Relaxed structures from a DFT study of these cases:
- rutile TiO2 with 2 Nd for Ti and 1 O vacancy in 12 formula units; lowest arrangement found, stress-free
- anatase TiO2 with 2 Nd for Ti and 1 O vacancy in 12 formula units; lowest arrangement found, stress-free
- α-PbO2-type TiO2 with 2 Nd for Ti and 1 O vacancy in 12 formula units; lowest arrangement found, stress-free

They can include metastable forms, forms that only their symmetry keeps from distorting, and reference structures, such as a clean host or a free molecule. Many lattices were held, and may come from another functional. Learned potentials proposed many of the starting structures, and made any amorphous part.

A crystal, started in the rutile structure (2 Nd, 23 O and 10 Ti atoms), loosely relaxed in PBEsol with the lattice free:
35
Lattice="4.8161 4.7334 -0.3318 4.4706 -4.3864 -0.0072 0.3323 0.3202 -9.3892" pbc="T T T"
O 6.347 2.004 -9.587
O 3.371 -0.927 -9.443
Ti 0.601 0.538 -9.194
Ti 3.046 2.969 -8.382
Ti 7.251 2.838 -8.316
O 5.838 -0.45 -8.141
O 4.069 1.304 -8.056
O 4.046 -2.901 -7.919
O 1.469 -0.278 -7.715
O 3.856 3.758 -6.903
Ti 5.171 0.584 -6.73
O 6.397 1.869 -6.713
Nd 5.052 -3.332 -5.866
O 3.518 -1.355 -5.547
O 6.11 -0.94 -5.52
O 3.961 1.396 -5.334
Ti 3.523 3.213 -5.189
Ti 7.039 2.623 -4.823
O 5.489 3.774 -4.785
O 8.115 0.962 -4.739
Nd 4.782 -0.269 -3.616
O 6.036 1.608 -3.275
O 5.641 -2.852 -3.218
O 7.741 -1.047 -3.209
Ti 9.174 0.494 -3.113
O 2.942 -1.381 -2.95
Ti 2.401 2.273 -1.944
Ti 6.799 2.422 -1.889
O 5.643 3.952 -1.8
O 3.678 0.963 -1.71
O 8.365 1.275 -1.686
O 5.551 -0.808 -1.472
Ti 4.376 -0.033 -0.277
O 3.531 3.384 -0.316
O 1.588 1.444 -0.123

A crystal, started in the rutile structure (2 Nd, 23 O and 10 Ti atoms), relaxed in PBEsol with the lattice free:
35
Lattice="4.7182 4.6117 -0.3172 4.5804 -4.4759 -0.0242 0.3274 0.2812 -9.449" pbc="T T T"
O 6.308 1.857 -9.631
Ti 5.074 -4.02 -9.327
Ti 7.51 -1.589 -8.408
O 5.911 -0.532 -8.171
O 3.983 -3.164 -8.115
O 4.01 1.217 -8.096
Ti 7.187 2.665 -8.01
O 1.388 -0.387 -7.848
Ti 4.883 0.291 -6.863
O 3.705 3.553 -6.831
O 6.357 1.717 -6.62
O 3.709 -1.179 -6.458
Nd 4.989 -3.569 -6.069
O 6.173 -1.542 -5.453
O 4.088 1.154 -5.224
Ti 3.444 2.869 -5.12
O 5.298 3.659 -4.76
O 8.133 0.993 -4.723
Ti 6.656 2.235 -4.57
Nd 4.937 -0.605 -3.613
O 7.729 -1.198 -3.247
O 5.968 1.401 -3.177
O 5.757 -2.98 -3.078
O 2.883 -1.359 -3.099
Ti 9.163 0.263 -3.144
O 3.723 0.878 -1.755
Ti 2.417 2.145 -1.839
O 5.532 3.806 -1.804
O 8.329 1.098 -1.739
Ti 6.898 2.43 -1.615
O 5.65 -0.889 -1.459
Ti 4.622 0.059 -0.355
O 3.456 3.249 -0.308
O 3.167 -1.227 -0.112
O 1.559 1.436 -0.105

A crystal, started in the rutile structure (2 Nd, 23 O and 10 Ti atoms), relaxed in r2SCAN+rVV10 with the lattice free:
35
Lattice="4.7367 4.6112 -0.304 4.5612 -4.4383 -0.0359 0.3274 0.2555 -9.4479" pbc="T T T"
O 6.32 1.826 -9.606
Ti 0.508 0.429 -9.292
Ti 2.968 2.833 -8.378
O 5.887 -0.585 -8.166
O 3.995 -3.147 -8.1
O 4.024 1.169 -8.073
Ti 7.179 2.615 -7.99
O 1.406 -0.413 -7.838
O 3.741 3.562 -6.856
Ti 4.89 0.212 -6.812
O 6.33 1.68 -6.6
O 3.665 -1.216 -6.392
Nd 5.064 -3.51 -6.055
O 6.129 -1.32 -5.496
O 3.954 1.188 -5.252
Ti 3.441 2.942 -5.138
O 5.324 3.644 -4.766
O 8.157 0.989 -4.742
Ti 6.692 2.245 -4.588
Nd 4.885 -0.54 -3.595
O 7.737 -1.158 -3.247
O 5.977 1.425 -3.201
O 5.756 -2.951 -3.139
O 2.867 -1.354 -3.096
Ti 9.181 0.291 -3.146
Ti 2.423 2.149 -1.853
O 5.553 3.8 -1.788
O 3.733 0.89 -1.743
O 8.348 1.124 -1.741
Ti 6.905 2.428 -1.61
O 5.643 -0.874 -1.457
Ti 4.607 0.05 -0.324
O 3.477 3.246 -0.296
O 3.153 -1.222 -0.124
O 1.573 1.414 -0.113

A crystal, started in the rutile structure (2 Nd, 23 O and 10 Ti atoms), relaxed in LDA with the lattice free:
35
Lattice="4.7053 4.56 -0.3146 4.522 -4.3797 -0.037 0.3414 0.266 -9.3271" pbc="T T T"
O 6.269 1.825 -9.49
O 3.442 -0.94 -9.405
Ti 0.532 0.422 -9.17
Ti 2.98 2.8 -8.3
O 5.87 -0.575 -8.076
O 3.977 -3.084 -8.01
O 4.025 1.17 -7.966
Ti 7.164 2.629 -7.909
O 1.42 -0.36 -7.696
O 3.745 3.552 -6.799
Ti 4.91 0.213 -6.708
O 6.314 1.677 -6.54
O 3.672 -1.204 -6.278
Nd 5.007 -3.419 -5.968
O 6.096 -1.237 -5.448
O 4.019 1.224 -5.184
Ti 3.436 2.969 -5.089
O 8.044 0.9 -4.717
O 5.312 3.63 -4.719
Ti 6.604 2.2 -4.551
Nd 4.822 -0.518 -3.554
O 5.671 -2.871 -3.164
O 7.689 -1.137 -3.2
O 2.848 -1.383 -3.069
Ti 9.099 0.322 -3.125
O 5.924 1.405 -3.129
Ti 2.392 2.124 -1.857
O 3.679 0.842 -1.751
O 5.532 3.776 -1.804
O 8.295 1.132 -1.709
Ti 6.837 2.389 -1.601
O 5.589 -0.877 -1.435
Ti 4.545 0.048 -0.311
O 3.477 3.2 -0.336
O 1.579 1.386 -0.126

A crystal, started in the columbite structure (2 Nd, 23 O and 10 Ti atoms), loosely relaxed in PBEsol with the lattice free:
35
Lattice="4.6067 -0.0399 -4.8415 4.9013 5.5008 0.3163 4.9654 -5.2677 5.1277" pbc="T T T"
Ti 4.502 0.827 -3.576
O 8.55 4.58 -3.535
Ti 6.876 3.654 -3.361
O 5.563 2.165 -2.7
O 6.129 -0.267 -2.377
O 11.014 2.587 -2.056
O 3.511 0.607 -1.782
O 8.595 1.011 -1.655
O 8.406 -1.847 -1.479
Ti 6.751 1.297 -1.492
O 7.219 3.226 -1.481
Nd 4.43 -1.605 -1.217
Nd 4.969 3.936 -0.758
Ti 9.684 -0.583 -0.589
Ti 12.033 2.002 -0.406
O 1.035 0.539 -0.187
O 6.292 -1.941 0.109
O 10.826 -1.812 0.112
O 10.659 0.92 0.143
O 5.906 1.495 0.087
O 3.382 2.178 0.643
O 3.774 -0.422 0.75
O 8.247 -3.334 0.819
O 8.482 -0.378 0.858
O 8.597 2.532 1.125
Ti 4.708 0.926 1.416
Ti 7.199 -1.526 1.67
Ti 2.838 -1.693 1.899
Ti 9.65 1.238 2.019
O 5.954 -0.332 2.407
O 10.707 -0.349 2.394
O 6.084 -3.236 2.495
O 8.122 -1.991 3.232
O 8.6 0.883 3.491
Ti 7.243 -3.543 4.018

A crystal, started in the columbite structure (2 Nd, 23 O and 10 Ti atoms), loosely relaxed in PBEsol with the lattice free:
35
Lattice="4.5878 -0.1135 -4.9012 4.7367 5.3839 0.2633 5.0191 -5.3831 5.173" pbc="T T T"
O 8.318 4.488 -3.735
Ti 4.589 0.663 -3.623
Ti 6.694 3.546 -3.458
O 5.519 2.073 -2.754
O 6.037 -0.37 -2.536
O 3.467 0.573 -1.847
O 8.538 0.73 -1.692
O 8.284 -2.051 -1.577
Ti 6.755 1.156 -1.575
O 7.163 3.071 -1.494
Nd 4.469 -1.499 -1.107
Nd 4.919 3.817 -0.774
Ti 9.66 -0.765 -0.688
Ti 7.373 -3.613 -0.596
O 1.026 0.551 -0.246
O 5.84 0.921 -0.078
O 6.356 -2.111 0.043
O 10.618 0.691 0.037
O 10.794 -2.038 0.053
O 3.431 2.121 0.598
O 8.489 -0.554 0.842
O 3.674 -0.494 0.83
O 8.356 -3.486 0.859
O 8.458 2.296 1.041
Ti 4.771 1.112 1.464
Ti 7.136 -1.655 1.689
Ti 2.805 -1.769 1.771
Ti 9.463 0.965 1.889
O 5.872 2.558 2.12
O 6.122 -3.35 2.433
O 10.643 -0.583 2.392
O 5.934 -0.476 2.415
O 8.123 -2.112 3.224
O 8.479 0.732 3.406
Ti 7.256 -3.675 3.933

A crystal, started in the columbite structure (Nd2Ti10O23), loosely relaxed in PBEsol with the lattice free:
{"group": "P-1", "cell": {"a": 6.851, "b": 6.997, "c": 8.877, "alpha": 95.13, "beta": 91.06, "gamma": 115.47}, "sites": [["Nd", "2i", 0.2729, 0.2366, 0.0013], ["O", "1d", 0.5, 0, 0], ["O", "2i", 0.0712, 0.8441, 0.9269], ["O", "2i", 0.0732, 0.4672, 0.3425], ["O", "2i", 0.1067, 0.8602, 0.4781], ["O", "2i", 0.145, 0.1306, 0.7476], ["O", "2i", 0.1725, 0.4893, 0.8937], ["O", "2i", 0.2118, 0.8249, 0.2102], ["O", "2i", 0.2602, 0.2218, 0.2963], ["O", "2i", 0.3388, 0.4617, 0.5873], ["O", "2i", 0.351, 0.847, 0.7214], ["O", "2i", 0.4193, 0.5829, 0.1441], ["O", "2i", 0.4802, 0.8211, 0.4369], ["Ti", "2i", 0.0819, 0.3516, 0.682], ["Ti", "2i", 0.084, 0.8468, 0.6834], ["Ti", "2i", 0.2459, 0.7473, 0.0161], ["Ti", "2i", 0.383, 0.5409, 0.3489], ["Ti", "2i", 0.3895, 0.0479, 0.3657]]}

A crystal, started in the columbite structure (2 Nd, 23 O and 10 Ti atoms), loosely relaxed in PBEsol with the lattice free:
35
Lattice="4.7381 0.0525 -4.955 4.8036 5.5498 0.002 4.6282 -5.4035 4.9125" pbc="T T T"
Ti 4.873 1.095 -3.685
Nd 7.026 4.174 -3.559
O 5.791 -0.565 -2.876
O 5.919 2.262 -2.643
O 3.531 0.509 -2.218
O 8.403 0.804 -2.161
O 8.367 3.364 -1.87
Nd 12.092 1.537 -1.46
Ti 9.417 -0.877 -1.348
Ti 4.706 -0.966 -1.228
Ti 7.17 1.782 -1.18
Ti 4.618 3.97 -1.074
O 10.582 -2.015 -0.612
O 5.961 -2.128 -0.419
O 5.827 0.705 -0.417
O 6.28 3.506 -0.448
O 10.559 0.487 -0.181
O 1.352 0.846 -0.142
O 13.215 -0.187 -0.02
O 3.704 2.401 0.119
O 8.26 -0.541 0.24
O 3.692 -0.575 0.379
O 8.239 -3.195 0.491
O 8.087 2.118 0.548
Ti 7.07 -1.673 1.037
Ti 9.552 1.174 1.111
Ti 2.372 -1.61 1.214
Ti 4.802 1.116 1.175
O 5.918 2.303 1.863
O 5.94 -3.332 2
O 5.905 -0.394 2.11
O 9.644 -0.121 2.469
O 3.466 -2.028 2.727
O 7.911 -2.036 2.744
Ti 7.003 -3.604 3.637

A crystal, started in the columbite structure (2 Nd, 23 O and 10 Ti atoms), relaxed in PBEsol with the lattice free:
35
Lattice="4.4596 0.3374 -4.866 4.9301 5.1252 0.049 5.5122 -5.5751 6.2047" pbc="T T T"
O 8.484 5.102 -3.853
Ti 4.746 1.193 -3.069
Ti 7.29 3.899 -3.119
O 5.812 -0.269 -2.372
O 6.092 2.426 -2.317
O 8.443 3.185 -1.815
O 8.599 0.504 -1.495
O 3.625 0.717 -1.472
Ti 4.78 -0.819 -0.779
Ti 7.32 1.756 -0.78
Ti 9.678 -0.97 -0.685
Ti 12.031 1.704 -0.665
O 5.763 -2.129 -0.166
O 10.872 0.306 -0.076
O 5.936 0.663 0.042
O 6.452 3.28 0.144
O 8.395 1.878 0.72
O 3.831 -0.528 0.899
O 9.068 -1.019 1.066
O 7.573 -3.216 1.171
Ti 2.581 -1.807 1.566
Ti 5.337 0.474 1.843
Nd 10.211 1.079 2.065
Ti 7.974 -1.838 2.292
O 6.221 -1.009 2.302
O 6.55 1.675 2.486
O 3.855 -2.461 3.259
O 9.069 -2.812 3.406
O 11.619 -0.357 3.58
O 8.715 -0.066 3.57
O 6.458 -2.785 3.905
Ti 7.571 -3.898 4.969
Nd 10.112 -1.403 5.082
O 6.421 -4.592 6.18
O 8.264 -2.696 6.198

A crystal, started in the columbite structure (2 Nd, 23 O and 10 Ti atoms), loosely relaxed in r2SCAN+rVV10 with the lattice free:
35
Lattice="4.4612 0.3532 -4.8954 4.9399 5.1392 0.041 5.4798 -5.5585 6.2298" pbc="T T T"
O 8.491 5.118 -3.852
Ti 4.738 1.212 -3.084
Ti 7.285 3.91 -3.137
O 5.809 -0.26 -2.38
O 6.106 2.426 -2.332
O 8.44 3.221 -1.819
O 8.599 0.542 -1.523
O 3.64 0.764 -1.469
Ti 4.771 -0.811 -0.792
Ti 7.311 1.773 -0.782
Ti 9.67 -0.936 -0.713
Ti 12.026 1.738 -0.702
O 5.753 -2.112 -0.158
O 10.879 0.327 -0.099
O 5.942 0.668 0.04
O 6.444 3.294 0.141
O 8.39 1.904 0.715
O 3.814 -0.508 0.892
O 9.055 -0.979 1.039
O 7.589 -3.212 1.151
O 10.838 -4.225 1.318
O 12.668 -2.3 1.324
Ti 2.573 -1.789 1.573
Ti 5.331 0.49 1.836
Nd 10.216 1.116 2.045
Ti 7.973 -1.813 2.251
O 6.207 -1.004 2.303
O 6.536 1.691 2.49
O 3.824 -2.433 3.263
O 9.056 -2.766 3.385
O 11.602 -0.33 3.606
O 8.705 -0.026 3.553
O 6.424 -2.783 3.931
Ti 7.524 -3.88 5.006
Nd 10.063 -1.362 5.112

A crystal, started in the columbite structure (2 Nd, 23 O and 10 Ti atoms), loosely relaxed in LDA with the lattice free:
35
Lattice="4.4353 0.3331 -4.8183 4.8958 5.0549 0.0414 5.4767 -5.5099 6.1384" pbc="T T T"
O 8.42 5.045 -3.836
Ti 4.716 1.179 -3.054
Ti 7.25 3.838 -3.098
O 5.784 -0.259 -2.344
O 6.041 2.411 -2.3
O 8.415 3.094 -1.839
O 8.535 0.473 -1.473
O 3.59 0.655 -1.466
Ti 4.753 -0.814 -0.768
Ti 7.263 1.724 -0.785
Ti 9.623 -0.965 -0.682
Ti 11.967 1.692 -0.639
O 5.703 -2.141 -0.132
O 10.824 0.287 -0.088
O 5.883 0.656 0.037
O 2.75 2.814 -0.007
O 6.422 3.248 0.123
O 8.333 1.837 0.704
O 3.81 -0.515 0.891
O 9.03 -1.011 1.058
O 7.544 -3.156 1.152
Ti 2.569 -1.787 1.559
Ti 5.277 0.502 1.834
Nd 10.162 1.066 2.017
Ti 7.924 -1.765 2.309
O 6.171 -0.979 2.265
O 6.508 1.676 2.459
O 3.837 -2.445 3.224
O 8.984 -2.814 3.394
O 11.551 -0.34 3.537
O 8.634 -0.114 3.495
O 6.432 -2.742 3.837
Ti 7.529 -3.874 4.879
Nd 10.048 -1.396 5.017
O 6.373 -4.53 6.106
